Relaxed structures from a DFT study of the etch step (*Si)3SiH + HF(g) + H2O(g) → (*Si)3SiF + H2(g) + H2O(g) (HF replacing H, with H2O as the proton's relay) on Si(111), with one H on each top Si atom

They can include metastable forms and reference structures, such as a clean host or a free molecule. Learned potentials proposed many of the starting structures, and made any amorphous part.

A slab (FH21OSi54), relaxed in r2SCAN+rVV10 with the first 27 atoms held:
77
Lattice="11.531 0 0 -5.7655 9.9861 0 0 0 25" pbc="T T F"
H 1.922 1.11 6
H 5.765 1.11 6
H 9.609 1.11 6
H 0 4.438 6
H 3.844 4.438 6
H 7.687 4.438 6
H -1.922 7.767 6
H 1.922 7.767 6
H 5.766 7.767 6
Si 1.922 1.11 7.496
Si 5.765 1.11 7.496
Si 9.609 1.11 7.496
Si 0 4.438 7.496
Si 3.844 4.438 7.496
Si 7.687 4.438 7.496
Si -1.922 7.767 7.496
Si 1.922 7.767 7.496
Si 5.766 7.767 7.496
Si 0 0 8.28
Si 3.844 0 8.28
Si 7.687 0 8.28
Si -1.922 3.329 8.28
Si 1.922 3.329 8.28
Si 5.766 3.329 8.28
Si -3.844 6.657 8.28
Si 0 6.657 8.28
Si 3.844 6.657 8.28
Si -0.001 0.004 10.63
Si 3.844 0.001 10.63
Si -1.917 3.326 10.63
Si 1.92 3.329 10.634
Si 5.764 3.327 10.63
Si -3.843 6.657 10.62
Si 0.003 6.654 10.63
Si 3.84 6.656 10.63
Si 1.923 9.985 10.629
Si 0.003 2.219 11.435
Si 3.843 2.219 11.426
Si 7.689 2.218 11.412
Si -1.923 5.548 11.407
Si 1.922 5.545 11.432
Si 5.768 5.549 11.401
Si -3.844 8.873 11.403
Si 0.001 8.874 11.412
Si 3.845 8.875 11.416
Si 5.768 5.549 13.745
Si -3.843 8.873 13.746
Si 0.003 2.225 13.794
Si 3.835 2.224 13.784
Si 7.698 2.222 13.764
Si -1.918 5.545 13.752
Si 1.917 5.542 13.791
Si 0.001 8.863 13.762
Si 3.845 8.875 13.767
Si 1.92 1.09 14.539
Si 5.771 1.104 14.498
Si 9.612 1.105 14.537
Si 7.688 4.444 14.516
Si 3.857 4.45 14.535
Si -1.927 7.762 14.518
Si 1.926 7.766 14.536
Si 5.771 7.764 14.517
Si -0.012 4.445 14.557
H 1.932 1.011 16.028
H 5.798 1.085 16.004
H 9.594 1.099 16.032
H 7.681 4.445 16.013
H -0.079 4.485 16.042
H 3.927 4.486 16.025
H -1.93 7.766 16.014
H 1.922 7.782 16.031
H 5.779 7.757 16.013
H 4.433 1.725 17.136
F 1.839 3.365 17.185
H 2.624 2.894 17.453
O 3.973 2.128 17.885
H 4.615 2.73 18.275

A slab (FH21OSi54), relaxed in r2SCAN+rVV10 with the first 27 atoms held:
77
Lattice="11.531 0 0 -5.7655 9.9861 0 0 0 25" pbc="T T F"
H 1.922 1.11 6
H 5.765 1.11 6
H 9.609 1.11 6
H 0 4.438 6
H 3.844 4.438 6
H 7.687 4.438 6
H -1.922 7.767 6
H 1.922 7.767 6
H 5.766 7.767 6
Si 1.922 1.11 7.496
Si 5.765 1.11 7.496
Si 9.609 1.11 7.496
Si 0 4.438 7.496
Si 3.844 4.438 7.496
Si 7.687 4.438 7.496
Si -1.922 7.767 7.496
Si 1.922 7.767 7.496
Si 5.766 7.767 7.496
Si 0 0 8.28
Si 3.844 0 8.28
Si 7.687 0 8.28
Si -1.922 3.329 8.28
Si 1.922 3.329 8.28
Si 5.766 3.329 8.28
Si -3.844 6.657 8.28
Si 0 6.657 8.28
Si 3.844 6.657 8.28
Si 0 0 10.63
Si 3.843 -0.001 10.629
Si -1.92 3.328 10.63
Si 1.922 3.329 10.629
Si 5.765 3.329 10.63
Si -3.843 6.658 10.629
Si 0.002 6.656 10.627
Si 3.843 6.657 10.63
Si 1.923 9.985 10.63
Si 0.002 2.218 11.419
Si 3.844 2.217 11.415
Si 7.688 2.219 11.416
Si -1.92 5.548 11.412
Si 1.922 5.547 11.417
Si 5.767 5.548 11.416
Si -3.843 8.876 11.417
Si 0.001 8.875 11.413
Si 3.845 8.876 11.419
Si 0.002 2.219 13.771
Si 3.838 2.224 13.766
Si 7.693 2.215 13.77
Si -1.91 5.55 13.762
Si 1.923 5.547 13.766
Si 5.758 5.55 13.767
Si -3.844 8.876 13.768
Si 0.004 8.865 13.763
Si 3.844 8.873 13.771
Si 1.923 1.107 14.535
Si 5.762 1.102 14.506
Si 9.615 1.106 14.535
Si 0.005 4.437 14.536
Si 3.841 4.439 14.536
Si 7.692 4.444 14.505
Si -1.922 7.766 14.53
Si 1.925 7.762 14.537
Si 5.768 7.766 14.536
H 1.928 1.108 16.03
H 5.763 1.072 16.008
H 9.609 1.109 16.031
H 0 4.441 16.03
H 3.83 4.444 16.028
H 7.722 4.46 16.006
H -1.918 7.762 16.025
H 1.92 7.765 16.031
H 5.769 7.762 16.03
H 5.76 2.455 17.401
H 6.537 3.771 17.377
O 5.921 3.257 17.912
H 4.557 4.075 18.292
F 3.756 4.557 18.457

A slab (FH21OSi54), relaxed in r2SCAN+rVV10 with the first 27 atoms held:
77
Lattice="11.531 0 0 -5.7655 9.9861 0 0 0 25" pbc="T T F"
H 1.922 1.11 6
H 5.765 1.11 6
H 9.609 1.11 6
H 0 4.438 6
H 3.844 4.438 6
H 7.687 4.438 6
H -1.922 7.767 6
H 1.922 7.767 6
H 5.766 7.767 6
Si 1.922 1.11 7.496
Si 5.765 1.11 7.496
Si 9.609 1.11 7.496
Si 0 4.438 7.496
Si 3.844 4.438 7.496
Si 7.687 4.438 7.496
Si -1.922 7.767 7.496
Si 1.922 7.767 7.496
Si 5.766 7.767 7.496
Si 0 0 8.28
Si 3.844 0 8.28
Si 7.687 0 8.28
Si -1.922 3.329 8.28
Si 1.922 3.329 8.28
Si 5.766 3.329 8.28
Si -3.844 6.657 8.28
Si 0 6.657 8.28
Si 3.844 6.657 8.28
Si 0.001 0.001 10.627
Si 3.845 0 10.627
Si 7.686 0 10.628
Si -1.921 3.329 10.629
Si 1.922 3.334 10.632
Si 5.766 3.327 10.628
Si -3.842 6.657 10.627
Si 0.005 6.654 10.633
Si 3.838 6.654 10.632
Si 0.001 2.219 11.414
Si 3.843 2.218 11.413
Si 7.689 2.219 11.417
Si -1.921 5.548 11.414
Si 1.922 5.547 11.446
Si 5.766 5.548 11.407
Si -3.842 8.876 11.412
Si 0 8.875 11.414
Si 3.845 8.876 11.406
Si 0 2.223 13.763
Si 3.845 2.217 13.762
Si 7.688 2.218 13.769
Si -1.917 5.545 13.763
Si 1.918 5.545 13.812
Si 5.765 5.538 13.756
Si -3.832 8.882 13.763
Si 0 8.877 13.764
Si 3.836 8.881 13.754
Si 1.921 1.114 14.529
Si 5.765 1.108 14.528
Si 9.614 1.109 14.526
Si 3.852 4.429 14.537
Si 7.691 4.44 14.523
Si -1.918 7.762 14.529
Si 1.922 7.777 14.538
Si 5.767 7.767 14.489
Si -0.011 4.431 14.555
H 1.924 1.11 16.024
H 5.762 1.109 16.024
H 9.616 1.097 16.022
H -0.063 4.401 16.042
H 3.91 4.401 16.029
H 7.683 4.446 16.02
H -1.923 7.765 16.024
H 1.932 7.842 16.029
H 5.782 7.777 15.995
H 4.439 7.175 17.166
F 1.83 5.506 17.381
H 2.617 6.003 17.584
O 3.976 6.806 17.93
H 4.622 6.243 18.367

A slab (FH21OSi54), relaxed in r2SCAN+rVV10 with the first 27 atoms held:
77
Lattice="11.531 0 0 -5.7655 9.9861 0 0 0 25" pbc="T T F"
H 1.922 1.11 6
H 5.765 1.11 6
H 9.609 1.11 6
H 0 4.438 6
H 3.844 4.438 6
H 7.687 4.438 6
H -1.922 7.767 6
H 1.922 7.767 6
H 5.766 7.767 6
Si 1.922 1.11 7.496
Si 5.765 1.11 7.496
Si 9.609 1.11 7.496
Si 0 4.438 7.496
Si 3.844 4.438 7.496
Si 7.687 4.438 7.496
Si -1.922 7.767 7.496
Si 1.922 7.767 7.496
Si 5.766 7.767 7.496
Si 0 0 8.28
Si 3.844 0 8.28
Si 7.687 0 8.28
Si -1.922 3.329 8.28
Si 1.922 3.329 8.28
Si 5.766 3.329 8.28
Si -3.844 6.657 8.28
Si 0 6.657 8.28
Si 3.844 6.657 8.28
Si 3.844 0.002 10.63
Si 7.689 0.004 10.63
Si 11.53 -0.001 10.629
Si 1.924 3.327 10.63
Si 5.768 3.33 10.635
Si 9.605 3.327 10.631
Si -0.001 6.657 10.621
Si 3.848 6.657 10.63
Si 7.685 6.654 10.63
Si 0 2.219 11.413
Si 3.846 2.22 11.426
Si 7.686 2.22 11.436
Si -1.919 5.548 11.407
Si 1.921 5.55 11.401
Si 5.767 5.546 11.433
Si -3.843 8.875 11.412
Si 0.002 8.874 11.403
Si 3.843 8.876 11.416
Si 1.921 5.551 13.744
Si 0.001 8.875 13.746
Si -0.008 2.223 13.765
Si 3.854 2.225 13.785
Si 7.686 2.226 13.796
Si -1.925 5.546 13.752
Si 5.772 5.544 13.792
Si -3.842 8.865 13.763
Si 3.844 8.876 13.767
Si 1.919 1.105 14.499
Si 5.769 1.092 14.54
Si 9.609 1.106 14.538
Si 0.002 4.446 14.516
Si 3.832 4.452 14.534
Si -1.913 7.763 14.519
Si 1.919 7.765 14.517
Si 5.764 7.768 14.536
Si 7.702 4.446 14.558
H 5.757 1.01 16.029
H 1.895 1.085 16.005
H 9.628 1.1 16.033
H 0.01 4.448 16.013
H 3.761 4.491 16.023
H 7.773 4.489 16.044
H -1.91 7.767 16.015
H 1.91 7.758 16.013
H 5.769 7.783 16.031
H 3.267 1.726 17.157
F 5.855 3.368 17.167
H 5.064 2.913 17.447
O 3.704 2.177 17.892
H 3.055 2.812 18.213
